Relaxed structures: Fm-3m YSb(100) on Fm-3m GeTe(100)

1 cell of YSb(100) on 1 of GeTe(100), with [01-1] along [011]; the film is strained by −4.0% and −4.0% in the plane and +0.7% along its normal. The learned potential PET-MAD placed the film on the substrate, for up to three pairs of terminations. DFT then relaxed up to 6 Å on each side of the interface, with the rest of the substrate held and the rest of the film rigid, and the same atoms of each slab alone.

The interface (8 Ge, 4 Sb, 8 Te and 4 Y atoms), relaxed in r2SCAN+rVV10:
24
Lattice="4.2036 0 0 0 4.2036 0 0 0 48" pbc="T T F"
Te 0.001 4.084 7.305
Ge 2.103 2.269 7.477
Ge 4.2 0.091 10.139
Te 2.103 2.001 10.259
Te 0 0 13.282
Ge 2.102 2.102 13.282
Ge 0 0 16.254
Te 2.102 2.102 16.254
Te 0 0 19.226
Ge 2.102 2.102 19.226
Ge 0 0 22.199
Te 2.102 2.102 22.199
Ge 2.102 1.951 25.09
Te 4.197 0.024 25.158
Te 2.093 2.139 28.158
Ge 0.008 4.062 28.252
Sb 4.184 0.073 31.157
Y 2.081 2.179 31.271
Y 4.186 0.043 34.327
Sb 2.084 2.144 34.393
Sb 4.186 0.042 37.44
Y 2.086 2.143 37.538
Y 4.184 0.044 40.448
Sb 2.083 2.145 40.764

The strained slab of Fm-3m YSb(100) alone (4 Sb and 4 Y atoms), relaxed in r2SCAN+rVV10:
8
Lattice="4.2036 0 0 0 4.2036 0 0 0 23.04" pbc="T T F"
Sb 4.186 0.054 6.676
Y 2.084 2.156 6.952
Y 4.186 0.054 9.884
Sb 2.084 2.156 9.999
Sb 4.186 0.053 13.022
Y 2.085 2.154 13.119
Y 4.184 0.056 16.029
Sb 2.083 2.157 16.346
